Relaxed structures from a DFT study of Cl substituting for Ir at the coincidence interface of IrAl(110) with Ta-terminated WC-type TaN(0001)

They can include metastable forms and reference structures, such as a clean host or a free molecule. Learned potentials proposed many of the starting structures, and made any amorphous part.

A periodic cell (Al54ClIr53N48Ta64), relaxed in r2SCAN with the first 50 atoms held:
220
Lattice="8.9807 4.2335 0 -8.9807 8.4671 0 -0.5475 1.3397 24.128" pbc="T T T"
Ir -3.8 4.729 0.184
Ir -0.781 4.679 0.174
Ir 2.305 4.663 0.249
Al 0.721 6.828 0.224
Al 3.76 6.801 0.234
Al -5.242 6.853 0.241
Al -2.272 6.851 0.223
Ir -0.743 9.007 0.238
Ir 2.211 8.989 0.209
Al -2.178 2.548 0.258
Al 0.869 2.566 0.292
Al 3.873 2.607 0.28
Ir 5.349 4.683 0.311
Ir 8.356 4.711 0.299
Ir -6.637 8.971 0.268
Ir -3.69 8.994 0.253
Al -2.155 11.092 0.263
Al 0.787 11.089 0.253
N 6.431 4.882 20.532
N 3.621 5.139 20.525
N 0.834 5.423 20.512
N -1.95 5.707 20.502
N -4.744 5.977 20.511
N 5.324 7.54 20.527
N 2.542 7.819 20.501
N -0.244 8.087 20.492
N -3.048 8.346 20.498
N -5.87 8.606 20.514
N 1.433 10.465 20.53
N -1.383 10.711 20.544
N 0.279 13.097 20.529
N 1.943 2.751 20.558
N -0.867 3.027 20.556
N -4.211 10.957 20.553
Ta -1.684 7.385 21.946
Ta 0.398 1.987 22.042
Ta 4.907 4.146 22.007
Ta 2.093 4.402 21.99
Ta -0.686 4.708 21.983
Ta -3.432 4.993 21.979
Ta 6.559 6.486 22.028
Ta 3.816 6.78 21.996
Ta 1.089 7.094 21.966
Ta -4.498 7.653 21.966
Ta -7.346 7.911 21.991
Ta 2.78 9.493 21.986
Ta -0.026 9.739 22.005
Ta -2.857 9.975 22.02
Ta -5.717 10.211 22.03
Ta -1.227 12.38 22.002
Al -2.223 4.701 2.299
Al 0.78 4.703 2.305
Al 0.78 8.948 2.344
Al 3.763 8.939 2.317
Ir -0.692 2.587 2.404
Ir 2.313 2.583 2.434
Al 3.794 4.708 2.354
Al 6.802 4.713 2.395
Ir -6.69 6.849 2.415
Ir -3.709 6.838 2.386
Ir -0.725 6.826 2.363
Ir 2.271 6.822 2.361
Ir 5.279 6.826 2.382
Al -8.163 8.95 2.408
Al -5.175 8.955 2.398
Al -2.198 8.954 2.375
Ir -0.692 11.072 2.447
Ir -3.675 11.058 2.455
Al -2.191 2.6 4.489
Al 0.806 2.601 4.516
Al 3.797 2.6 4.537
Ir -3.695 4.716 4.466
Ir -0.7 4.715 4.466
Ir 2.292 4.713 4.486
Ir 5.287 4.718 4.512
Ir 8.289 4.719 4.531
Al -5.191 6.833 4.498
Al -2.2 6.83 4.477
Al 0.792 6.829 4.461
Al 3.785 6.831 4.463
Ir -3.69 8.946 4.526
Ir -0.698 8.946 4.502
Ir 2.293 8.95 4.466
Ir -6.68 8.952 4.539
Al -2.195 11.067 4.538
Al 0.801 11.067 4.518
Ir -0.692 2.602 6.612
Ir 2.296 2.607 6.647
Al -2.192 4.718 6.573
Al 0.804 4.72 6.593
Al 3.784 4.719 6.612
Al 6.784 4.718 6.619
Ir -6.681 6.826 6.609
Ir -3.688 6.84 6.595
Ir -0.692 6.838 6.576
Ir 2.299 6.846 6.56
Ir 5.288 6.833 6.581
Al -2.187 8.958 6.624
Al 0.809 8.954 6.599
Al 3.801 8.954 6.578
Ir -3.694 11.071 6.649
Ir -0.691 11.069 6.636
Al -8.174 8.954 6.652
Al -5.193 8.956 6.652
Al -2.217 2.614 8.722
Ir -3.678 4.723 8.657
Ir -0.701 4.731 8.654
Ir 2.295 4.737 8.705
Ir 5.288 4.728 8.706
Ir 8.258 4.724 8.723
Al -5.173 6.848 8.746
Al -2.167 6.844 8.713
Al 0.826 6.842 8.698
Al 3.8 6.845 8.71
Ir -0.669 8.95 8.707
Ir 2.324 8.946 8.676
Ir -3.672 8.96 8.72
Ir -6.694 8.963 8.758
Al -2.18 11.066 8.802
Al 0.81 11.074 8.789
Al 0.824 2.61 8.853
Al 3.746 2.602 8.883
Ir -0.849 2.677 10.838
Al -2.168 4.777 10.846
Al 0.73 4.771 10.801
Al 3.82 4.77 10.818
Ir -3.612 6.834 10.802
Ir -0.618 6.866 10.824
Al 0.913 8.947 10.83
Al -8.32 8.956 10.846
Al 3.864 8.993 10.835
Al 6.722 4.769 10.882
Ir -6.634 6.837 10.861
Ir 2.331 6.85 10.853
Ir 5.244 6.909 10.873
Al -2.139 8.929 10.857
Al -5.121 8.953 10.854
Ir -0.679 11.037 10.934
Ir -3.657 11.106 10.914
Cl 2.139 2.713 11.662
Ta -0.67 4.701 13.226
Ta -3.524 4.935 13.241
Ta 6.672 6.526 13.229
Ta 3.817 6.771 13.219
Ta 0.951 7.018 13.205
Ta -1.868 7.262 13.212
Ta -4.62 7.544 13.239
Ta 0.494 2.047 13.279
Ta 5.047 4.215 13.271
Ta 2.194 4.474 13.294
Ta -7.349 7.876 13.256
Ta 2.647 9.429 13.263
Ta -0.132 9.728 13.265
Ta -2.868 10.009 13.276
Ta -5.571 10.246 13.338
Ta -1.143 12.399 13.292
N 1.987 2.783 14.748
N -0.837 3.027 14.71
N 3.669 5.162 14.744
N 0.833 5.418 14.721
N -1.992 5.663 14.711
N -4.802 5.927 14.725
N 5.32 7.512 14.698
N 2.498 7.772 14.692
N -0.309 8.047 14.69
N -3.098 8.321 14.716
N -5.884 8.602 14.748
N 1.387 10.446 14.732
N 6.483 4.899 14.752
N -8.675 8.874 14.754
N -1.392 10.729 14.751
N -4.169 11.001 14.761
Ta 1.023 7.084 16.149
Ta -1.782 7.346 16.149
Ta 0.478 2.067 16.184
Ta 4.971 4.184 16.187
Ta 2.157 4.444 16.177
Ta -0.658 4.702 16.153
Ta -3.467 4.962 16.154
Ta 6.646 6.561 16.169
Ta 3.834 6.822 16.16
Ta -4.582 7.614 16.167
Ta -7.383 7.886 16.181
Ta 2.707 9.464 16.162
Ta -0.093 9.732 16.17
Ta -2.89 9.999 16.183
Ta -5.695 10.27 16.197
Ta -1.204 12.387 16.191
N 1.965 2.774 17.641
N -0.844 3.036 17.631
N 6.457 4.89 17.642
N 3.647 5.152 17.634
N 0.838 5.415 17.618
N -1.965 5.678 17.608
N -4.769 5.945 17.613
N 5.33 7.532 17.621
N 2.525 7.798 17.612
N -0.278 8.065 17.607
N -3.081 8.328 17.615
N -5.888 8.595 17.631
N -8.694 8.861 17.642
N 1.407 10.448 17.622
N -1.397 10.714 17.634
N -4.203 10.977 17.643
Ta 0.464 2.062 19.1
Ta 4.955 4.175 19.099
Ta 2.147 4.439 19.087
Ta -0.656 4.705 19.075
Ta -3.456 4.974 19.07
Ta 6.637 6.559 19.09
Ta 3.836 6.825 19.076
Ta 1.037 7.093 19.062
Ta -1.762 7.36 19.057
Ta -4.568 7.625 19.072
Ta -7.38 7.889 19.09
Ta 2.725 9.478 19.073
Ta -0.078 9.743 19.08
Ta -2.887 10.004 19.09
Ta -5.702 10.265 19.099
Ta -1.214 12.383 19.099

A periodic cell (Al54ClIr53N48Ta64), relaxed in r2SCAN with the first 50 atoms held:
220
Lattice="8.9807 4.2335 0 -8.9807 8.4671 0 -0.5475 1.3397 24.128" pbc="T T T"
Ir -3.8 4.729 0.184
Ir -0.781 4.679 0.174
Ir 2.305 4.663 0.249
Al 0.721 6.828 0.224
Al 3.76 6.801 0.234
Al -5.242 6.853 0.241
Al -2.272 6.851 0.223
Ir -0.743 9.007 0.238
Ir 2.211 8.989 0.209
Al -2.178 2.548 0.258
Al 0.869 2.566 0.292
Al 3.873 2.607 0.28
Ir 5.349 4.683 0.311
Ir 8.356 4.711 0.299
Ir -6.637 8.971 0.268
Ir -3.69 8.994 0.253
Al -2.155 11.092 0.263
Al 0.787 11.089 0.253
N 6.431 4.882 20.532
N 3.621 5.139 20.525
N 0.834 5.423 20.512
N -1.95 5.707 20.502
N -4.744 5.977 20.511
N 5.324 7.54 20.527
N 2.542 7.819 20.501
N -0.244 8.087 20.492
N -3.048 8.346 20.498
N -5.87 8.606 20.514
N 1.433 10.465 20.53
N -1.383 10.711 20.544
N 0.279 13.097 20.529
N 1.943 2.751 20.558
N -0.867 3.027 20.556
N -4.211 10.957 20.553
Ta -1.684 7.385 21.946
Ta 0.398 1.987 22.042
Ta 4.907 4.146 22.007
Ta 2.093 4.402 21.99
Ta -0.686 4.708 21.983
Ta -3.432 4.993 21.979
Ta 6.559 6.486 22.028
Ta 3.816 6.78 21.996
Ta 1.089 7.094 21.966
Ta -4.498 7.653 21.966
Ta -7.346 7.911 21.991
Ta 2.78 9.493 21.986
Ta -0.026 9.739 22.005
Ta -2.857 9.975 22.02
Ta -5.717 10.211 22.03
Ta -1.227 12.38 22.002
Al -2.239 4.678 2.3
Al 0.767 4.682 2.304
Al 0.766 8.919 2.348
Al 3.749 8.914 2.323
Ir -0.707 2.565 2.397
Ir 2.3 2.555 2.429
Al 3.779 4.685 2.352
Al 6.789 4.686 2.39
Ir -6.704 6.815 2.42
Ir -3.723 6.81 2.392
Ir -0.739 6.8 2.368
Ir 2.255 6.801 2.367
Ir 5.261 6.801 2.383
Al -8.177 8.92 2.404
Al -5.189 8.923 2.398
Al -2.211 8.923 2.376
Ir -0.706 11.037 2.441
Ir -3.689 11.029 2.451
Al -2.222 2.554 4.476
Al 0.776 2.552 4.496
Al 3.771 2.551 4.521
Ir -3.725 4.671 4.473
Ir -0.73 4.672 4.467
Ir 2.262 4.668 4.48
Ir 5.26 4.671 4.507
Ir 8.257 4.668 4.511
Al -5.217 6.785 4.514
Al -2.229 6.784 4.497
Al 0.759 6.785 4.479
Al 3.753 6.787 4.475
Ir -6.71 8.899 4.534
Ir -3.717 8.897 4.528
Ir -0.73 8.896 4.509
Ir 2.259 8.905 4.485
Al -2.218 11.018 4.528
Al 0.768 11.018 4.52
Ir -0.733 2.521 6.58
Ir 2.255 2.536 6.619
Al -2.222 4.659 6.578
Al 0.762 4.658 6.583
Al 3.756 4.659 6.596
Al 6.746 4.653 6.618
Ir -6.737 6.77 6.629
Ir -3.732 6.773 6.621
Ir -0.737 6.775 6.602
Ir 2.255 6.776 6.581
Ir 5.26 6.775 6.579
Al -8.23 8.884 6.636
Al -5.239 8.882 6.643
Al -2.237 8.885 6.642
Al 0.749 8.888 6.618
Al 3.752 8.892 6.582
Ir -3.735 11.002 6.635
Ir -0.745 11.013 6.629
Ir -0.726 4.649 8.65
Al -2.219 2.538 8.724
Al 0.74 2.533 8.748
Ir -3.728 4.645 8.651
Ir 8.213 4.646 8.739
Ir 2.269 4.662 8.666
Ir 5.244 4.656 8.707
Al 3.784 6.768 8.696
Ir -3.781 8.867 8.733
Ir -0.754 8.866 8.732
Ir 2.261 8.866 8.675
Al 3.723 2.524 8.777
Al -5.284 6.754 8.782
Al -2.203 6.762 8.822
Al 0.728 6.761 8.795
Ir -6.772 8.87 8.75
Al -2.275 10.977 8.795
Al 0.709 10.978 8.805
Al -2.252 4.642 10.767
Al 0.844 4.64 10.787
Ir -3.821 6.7 10.833
Ir 2.417 6.772 10.804
Al -2.317 8.813 10.829
Al 0.824 8.791 10.797
Al 3.816 8.847 10.792
Ir -0.75 2.62 10.886
Ir 2.194 2.552 10.893
Al 3.732 4.65 10.864
Al 6.685 4.65 10.887
Ir 5.311 6.779 10.867
Al -5.324 8.841 10.891
Al -8.338 8.88 10.902
Ir 2.112 10.936 10.93
Ir -3.842 11.002 10.919
Ir -0.881 10.951 10.948
Cl -0.637 6.522 11.511
Ta 0.546 2.077 13.238
Ta 2.189 4.484 13.241
Ta -0.679 4.711 13.25
Ta -3.496 4.95 13.222
Ta 6.684 6.538 13.225
Ta 3.821 6.783 13.21
Ta 0.987 7.075 13.243
Ta 2.689 9.462 13.243
Ta -0.073 9.77 13.246
Ta 5.049 4.228 13.273
Ta -1.84 7.375 13.316
Ta -4.543 7.637 13.278
Ta -7.288 7.936 13.297
Ta -2.828 10.045 13.263
Ta -5.624 10.306 13.256
Ta -1.103 12.435 13.302
N 2.006 2.805 14.716
N -0.814 3.056 14.701
N 6.504 4.923 14.747
N 3.674 5.176 14.728
N 0.847 5.437 14.728
N -1.982 5.685 14.732
N -4.775 5.96 14.715
N 5.34 7.532 14.694
N 2.521 7.8 14.694
N -0.277 8.095 14.735
N 1.427 10.48 14.727
N -1.364 10.757 14.739
N -4.159 11.021 14.728
N -3.078 8.371 14.772
N -5.853 8.639 14.761
N -8.645 8.902 14.758
Ta 0.493 2.088 16.174
Ta 4.983 4.204 16.176
Ta 2.17 4.462 16.161
Ta -0.644 4.724 16.16
Ta -3.456 4.981 16.153
Ta 6.662 6.579 16.164
Ta 3.85 6.838 16.153
Ta 1.039 7.104 16.161
Ta -1.766 7.371 16.178
Ta -4.568 7.639 16.18
Ta -7.364 7.91 16.187
Ta 2.726 9.484 16.159
Ta -0.072 9.759 16.172
Ta -2.876 10.03 16.183
Ta -5.679 10.294 16.179
Ta -1.186 12.409 16.189
N 1.976 2.788 17.634
N -0.834 3.05 17.628
N 6.467 4.905 17.639
N 3.657 5.165 17.627
N 0.85 5.427 17.617
N -1.957 5.692 17.614
N -4.759 5.96 17.616
N 5.34 7.544 17.618
N 2.538 7.811 17.613
N -0.264 8.083 17.617
N -3.071 8.35 17.627
N -5.876 8.615 17.634
N -8.683 8.879 17.642
N 1.421 10.464 17.625
N -1.385 10.731 17.635
N -4.194 10.994 17.638
Ta 0.47 2.07 19.096
Ta 4.96 4.183 19.094
Ta 2.153 4.446 19.083
Ta -0.649 4.712 19.076
Ta -3.45 4.982 19.071
Ta 6.643 6.567 19.088
Ta 3.842 6.832 19.074
Ta 1.044 7.101 19.065
Ta -1.756 7.368 19.064
Ta -4.562 7.634 19.075
Ta -7.374 7.898 19.09
Ta 2.731 9.485 19.073
Ta -0.072 9.753 19.081
Ta -2.882 10.014 19.09
Ta -5.697 10.274 19.095
Ta -1.208 12.391 19.098

A periodic cell (Al54ClIr53N48Ta64), relaxed in r2SCAN with the first 50 atoms held:
220
Lattice="8.9807 4.2335 0 -8.9807 8.4671 0 -0.5475 1.3397 24.128" pbc="T T T"
Ir -3.8 4.729 0.184
Ir -0.781 4.679 0.174
Ir 2.305 4.663 0.249
Al 0.721 6.828 0.224
Al 3.76 6.801 0.234
Al -5.242 6.853 0.241
Al -2.272 6.851 0.223
Ir -0.743 9.007 0.238
Ir 2.211 8.989 0.209
Al -2.178 2.548 0.258
Al 0.869 2.566 0.292
Al 3.873 2.607 0.28
Ir 5.349 4.683 0.311
Ir 8.356 4.711 0.299
Ir -6.637 8.971 0.268
Ir -3.69 8.994 0.253
Al -2.155 11.092 0.263
Al 0.787 11.089 0.253
N 6.431 4.882 20.532
N 3.621 5.139 20.525
N 0.834 5.423 20.512
N -1.95 5.707 20.502
N -4.744 5.977 20.511
N 5.324 7.54 20.527
N 2.542 7.819 20.501
N -0.244 8.087 20.492
N -3.048 8.346 20.498
N -5.87 8.606 20.514
N 1.433 10.465 20.53
N -1.383 10.711 20.544
N 0.279 13.097 20.529
N 1.943 2.751 20.558
N -0.867 3.027 20.556
N -4.211 10.957 20.553
Ta -1.684 7.385 21.946
Ta 0.398 1.987 22.042
Ta 4.907 4.146 22.007
Ta 2.093 4.402 21.99
Ta -0.686 4.708 21.983
Ta -3.432 4.993 21.979
Ta 6.559 6.486 22.028
Ta 3.816 6.78 21.996
Ta 1.089 7.094 21.966
Ta -4.498 7.653 21.966
Ta -7.346 7.911 21.991
Ta 2.78 9.493 21.986
Ta -0.026 9.739 22.005
Ta -2.857 9.975 22.02
Ta -5.717 10.211 22.03
Ta -1.227 12.38 22.002
Al -2.243 4.684 2.296
Al 0.763 4.687 2.3
Al 0.763 8.93 2.348
Al 3.744 8.921 2.321
Ir -0.711 2.564 2.397
Ir 2.296 2.563 2.43
Al 3.78 4.69 2.352
Al 6.785 4.691 2.394
Ir -6.71 6.823 2.421
Ir -3.729 6.818 2.388
Ir -0.742 6.811 2.36
Ir 2.254 6.807 2.363
Ir 5.259 6.808 2.381
Al -8.182 8.927 2.407
Al -5.194 8.932 2.398
Al -2.214 8.934 2.375
Ir -0.71 11.05 2.45
Ir -3.692 11.036 2.454
Ir -0.738 4.682 4.448
Al -2.231 2.567 4.476
Al 0.765 2.567 4.493
Al 3.769 2.563 4.525
Ir -3.734 4.684 4.467
Ir 2.258 4.682 4.478
Ir 5.255 4.682 4.51
Ir 8.248 4.681 4.532
Al -5.234 6.797 4.509
Al -2.236 6.796 4.475
Al 0.756 6.796 4.461
Al 3.753 6.798 4.466
Ir -6.722 8.913 4.535
Ir -3.724 8.908 4.526
Ir -0.735 8.913 4.508
Ir 2.253 8.915 4.486
Al -2.223 11.03 4.542
Al 0.76 11.03 4.534
Ir -0.746 2.561 6.585
Ir 2.236 2.551 6.614
Al -2.235 4.673 6.566
Al 0.75 4.676 6.572
Al 3.74 4.672 6.599
Al 6.736 4.67 6.636
Ir -6.743 6.783 6.639
Ir -3.739 6.788 6.599
Ir -0.744 6.784 6.564
Ir 2.25 6.794 6.57
Ir 5.247 6.785 6.577
Al -8.247 8.899 6.649
Al -5.25 8.899 6.63
Al -2.241 8.904 6.638
Al 0.742 8.907 6.621
Al 3.752 8.908 6.587
Ir -3.744 11.02 6.643
Ir -0.752 11.021 6.659
Ir -0.741 4.678 8.649
Al 0.714 2.549 8.749
Al -2.241 2.553 8.721
Ir -3.72 4.649 8.654
Ir 2.227 4.68 8.675
Ir 5.206 4.673 8.706
Al -2.238 6.78 8.717
Al 0.756 6.792 8.696
Al 3.756 6.783 8.7
Ir -6.772 8.882 8.741
Ir -3.793 8.891 8.716
Ir -0.767 8.898 8.731
Ir 2.262 8.885 8.683
Al 3.667 2.544 8.757
Ir 8.2 4.66 8.764
Al -5.243 6.769 8.764
Al -2.265 11.006 8.863
Al 0.689 10.995 8.887
Al -2.169 4.683 10.839
Ir -3.7 6.686 10.813
Ir -0.684 6.81 10.814
Ir 2.3 6.783 10.828
Al -2.418 8.796 10.818
Al 0.851 8.843 10.829
Al 3.822 8.856 10.803
Ir -0.798 2.602 10.877
Ir 2.097 2.6 10.91
Al 0.728 4.705 10.852
Al 3.675 4.698 10.864
Al 6.618 4.7 10.858
Ir -6.69 6.697 10.916
Ir 5.256 6.819 10.861
Al -8.275 8.883 10.87
Al -5.328 8.873 10.88
Ir -3.996 11.061 10.868
Cl -1.093 10.798 11.659
Ta 0.531 2.073 13.231
Ta 5.036 4.215 13.247
Ta 2.182 4.476 13.248
Ta -0.673 4.709 13.248
Ta -3.492 4.956 13.244
Ta 6.673 6.543 13.22
Ta 3.815 6.775 13.208
Ta 0.973 7.014 13.199
Ta -1.828 7.312 13.214
Ta -4.543 7.63 13.254
Ta -7.273 7.936 13.309
Ta 2.706 9.483 13.256
Ta -2.825 10.036 13.281
Ta -5.624 10.301 13.25
Ta 0.023 9.72 13.364
Ta -1.11 12.447 13.355
N 1.998 2.8 14.71
N -0.819 3.042 14.704
N 6.499 4.917 14.748
N 3.673 5.169 14.724
N 0.843 5.431 14.72
N -1.976 5.688 14.718
N -4.767 5.96 14.726
N 5.339 7.529 14.692
N 2.526 7.795 14.688
N -0.275 8.069 14.715
N -3.06 8.36 14.729
N -4.169 11.012 14.724
N -5.845 8.639 14.755
N -8.637 8.9 14.77
N 1.451 10.487 14.771
N -1.361 10.748 14.767
Ta 0.493 2.085 16.176
Ta 4.983 4.198 16.172
Ta 2.169 4.457 16.161
Ta -0.644 4.718 16.156
Ta -3.449 4.979 16.156
Ta 6.661 6.575 16.166
Ta 3.85 6.832 16.151
Ta 1.044 7.097 16.153
Ta -1.76 7.365 16.157
Ta -4.559 7.636 16.171
Ta -7.357 7.907 16.199
Ta 2.736 9.477 16.171
Ta -0.067 9.751 16.197
Ta -2.873 10.021 16.181
Ta -5.678 10.29 16.177
Ta -1.184 12.404 16.203
N 1.977 2.785 17.633
N -0.834 3.046 17.628
N 6.466 4.901 17.641
N 3.658 5.16 17.625
N 0.85 5.424 17.615
N -1.954 5.69 17.611
N -4.754 5.959 17.617
N 5.341 7.541 17.618
N 2.541 7.806 17.612
N -0.263 8.075 17.615
N -3.066 8.345 17.618
N -5.87 8.612 17.634
N -8.681 8.876 17.647
N 1.426 10.461 17.635
N -1.385 10.727 17.64
N -4.193 10.99 17.635
Ta 0.47 2.069 19.098
Ta 4.96 4.181 19.094
Ta 2.153 4.444 19.082
Ta -0.649 4.711 19.075
Ta -3.448 4.98 19.071
Ta 6.643 6.565 19.089
Ta 3.843 6.829 19.074
Ta 1.045 7.098 19.063
Ta -1.755 7.366 19.06
Ta -4.56 7.632 19.073
Ta -7.372 7.897 19.094
Ta 2.734 9.483 19.077
Ta -0.07 9.749 19.087
Ta -2.882 10.011 19.09
Ta -5.696 10.273 19.094
Ta -1.208 12.39 19.102

A periodic cell (Al54ClIr53N48Ta64), relaxed in r2SCAN with the first 50 atoms held:
220
Lattice="8.9807 4.2335 0 -8.9807 8.4671 0 -0.5475 1.3397 24.128" pbc="T T T"
Ir -3.8 4.729 0.184
Ir -0.781 4.679 0.174
Ir 2.305 4.663 0.249
Al 0.721 6.828 0.224
Al 3.76 6.801 0.234
Al -5.242 6.853 0.241
Al -2.272 6.851 0.223
Ir -0.743 9.007 0.238
Ir 2.211 8.989 0.209
Al -2.178 2.548 0.258
Al 0.869 2.566 0.292
Al 3.873 2.607 0.28
Ir 5.349 4.683 0.311
Ir 8.356 4.711 0.299
Ir -6.637 8.971 0.268
Ir -3.69 8.994 0.253
Al -2.155 11.092 0.263
Al 0.787 11.089 0.253
N 6.431 4.882 20.532
N 3.621 5.139 20.525
N 0.834 5.423 20.512
N -1.95 5.707 20.502
N -4.744 5.977 20.511
N 5.324 7.54 20.527
N 2.542 7.819 20.501
N -0.244 8.087 20.492
N -3.048 8.346 20.498
N -5.87 8.606 20.514
N 1.433 10.465 20.53
N -1.383 10.711 20.544
N 0.279 13.097 20.529
N 1.943 2.751 20.558
N -0.867 3.027 20.556
N -4.211 10.957 20.553
Ta -1.684 7.385 21.946
Ta 0.398 1.987 22.042
Ta 4.907 4.146 22.007
Ta 2.093 4.402 21.99
Ta -0.686 4.708 21.983
Ta -3.432 4.993 21.979
Ta 6.559 6.486 22.028
Ta 3.816 6.78 21.996
Ta 1.089 7.094 21.966
Ta -4.498 7.653 21.966
Ta -7.346 7.911 21.991
Ta 2.78 9.493 21.986
Ta -0.026 9.739 22.005
Ta -2.857 9.975 22.02
Ta -5.717 10.211 22.03
Ta -1.227 12.38 22.002
Al -2.251 4.669 2.308
Al 0.762 4.672 2.301
Al 3.741 8.906 2.335
Ir 2.295 2.548 2.408
Ir -0.717 2.554 2.397
Al 3.776 4.676 2.35
Al 6.783 4.677 2.392
Ir -6.711 6.806 2.416
Ir -3.73 6.803 2.387
Ir -0.742 6.79 2.364
Ir 2.252 6.794 2.365
Ir 5.254 6.793 2.381
Al -8.185 8.913 2.403
Al -5.196 8.916 2.393
Al -2.208 8.914 2.384
Al 0.764 8.912 2.361
Ir -3.692 11.019 2.446
Ir -0.709 11.033 2.443
Al -2.236 2.543 4.479
Al 0.766 2.537 4.488
Al 3.758 2.535 4.508
Ir 2.255 4.638 4.459
Ir -3.743 4.657 4.483
Ir -0.739 4.654 4.46
Ir 5.25 4.655 4.502
Ir 8.243 4.653 4.52
Al -5.242 6.766 4.51
Al -2.241 6.766 4.48
Al 0.757 6.771 4.472
Al 3.743 6.774 4.474
Ir -6.725 8.902 4.508
Ir -3.735 8.878 4.52
Ir -0.732 8.882 4.518
Ir 2.25 8.89 4.499
Al -2.23 10.997 4.524
Al 0.762 11.001 4.526
Ir -0.742 2.507 6.586
Ir 2.239 2.505 6.612
Al -2.224 4.635 6.576
Al 0.759 4.636 6.57
Al 3.733 4.638 6.588
Al 6.723 4.631 6.615
Ir -3.749 6.743 6.596
Ir 2.243 6.749 6.564
Ir -6.751 6.758 6.618
Ir -0.758 6.753 6.571
Ir 5.248 6.753 6.57
Al -8.244 8.857 6.631
Al -5.269 8.856 6.632
Al -2.282 8.858 6.618
Ir -3.762 10.979 6.624
Ir -0.776 10.98 6.623
Al 0.801 8.867 6.727
Al 3.678 8.866 6.698
Ir -3.666 4.596 8.643
Al -2.239 2.505 8.714
Al 0.739 2.492 8.747
Ir -0.695 4.594 8.651
Ir 2.255 4.62 8.66
Ir 5.218 4.618 8.697
Ir 8.179 4.622 8.731
Al -5.248 6.715 8.736
Al -2.259 6.717 8.726
Al 0.744 6.738 8.671
Al 3.75 6.743 8.676
Ir -3.843 8.843 8.738
Ir -0.864 8.839 8.678
Al 3.684 2.489 8.774
Ir -6.809 8.812 8.761
Al -2.32 10.947 8.787
Al 0.641 10.959 8.764
Cl 2.249 8.919 9.564
Al -2.19 4.593 10.817
Al 0.747 4.591 10.841
Ir -0.716 6.64 10.768
Ir -3.751 6.671 10.83
Ir 5.254 6.697 10.847
Al -2.336 8.79 10.84
Ir -0.794 2.516 10.88
Ir 2.158 2.518 10.904
Al 3.697 4.579 10.859
Al 6.644 4.596 10.879
Ir 2.291 6.581 10.852
Al -5.348 8.806 10.88
Al 0.455 8.757 10.945
Al -8.368 8.856 10.905
Ir -0.907 10.947 10.923
Ir -3.87 10.966 10.923
Al 4.01 8.767 10.969
Ir 2.043 10.988 11.033
Ta 0.544 2.086 13.247
Ta -0.653 4.73 13.236
Ta 6.675 6.549 13.227
Ta 3.807 6.798 13.213
Ta 0.985 7.073 13.215
Ta -1.777 7.351 13.227
Ta 5.04 4.252 13.269
Ta 2.185 4.483 13.257
Ta -3.468 4.974 13.269
Ta -4.511 7.648 13.268
Ta -7.279 7.966 13.317
Ta 2.715 9.514 13.289
Ta -0.035 9.818 13.299
Ta -2.808 10.065 13.262
Ta -5.61 10.311 13.252
Ta -1.101 12.459 13.296
N 2.01 2.815 14.718
N -0.815 3.059 14.704
N 6.503 4.936 14.748
N 3.674 5.192 14.73
N 0.848 5.445 14.718
N -1.961 5.707 14.719
N -4.754 5.982 14.739
N 5.343 7.547 14.701
N 2.529 7.822 14.695
N -0.267 8.107 14.713
N -3.05 8.379 14.735
N -4.157 11.03 14.727
N -5.835 8.652 14.764
N -8.64 8.915 14.77
N 1.44 10.51 14.762
N -1.36 10.779 14.75
Ta 0.497 2.098 16.178
Ta 4.986 4.213 16.175
Ta 2.173 4.473 16.164
Ta -0.638 4.731 16.155
Ta -3.442 4.993 16.163
Ta 6.665 6.589 16.167
Ta 3.853 6.85 16.157
Ta 1.046 7.115 16.153
Ta -1.754 7.383 16.158
Ta -4.552 7.653 16.177
Ta -7.354 7.923 16.2
Ta 2.737 9.497 16.175
Ta -0.066 9.769 16.182
Ta -2.868 10.038 16.177
Ta -5.672 10.304 16.179
Ta -1.183 12.42 16.192
N 1.98 2.794 17.636
N -0.831 3.056 17.63
N 6.469 4.911 17.64
N 3.66 5.171 17.628
N 0.853 5.435 17.616
N -1.949 5.701 17.613
N -4.751 5.97 17.622
N 5.344 7.551 17.621
N 2.541 7.819 17.615
N -0.26 8.088 17.613
N -3.062 8.356 17.621
N -5.867 8.623 17.637
N -8.681 8.886 17.646
N 1.426 10.472 17.634
N -1.382 10.738 17.637
N -4.189 11 17.637
Ta 0.471 2.074 19.098
Ta 4.961 4.186 19.094
Ta 2.154 4.45 19.083
Ta -0.647 4.716 19.075
Ta -3.446 4.986 19.073
Ta 6.645 6.57 19.089
Ta 3.844 6.835 19.075
Ta 1.046 7.104 19.063
Ta -1.752 7.372 19.06
Ta -4.558 7.638 19.075
Ta -7.371 7.902 19.094
Ta 2.734 9.489 19.077
Ta -0.07 9.756 19.083
Ta -2.88 10.017 19.089
Ta -5.694 10.278 19.095
Ta -1.207 12.395 19.099
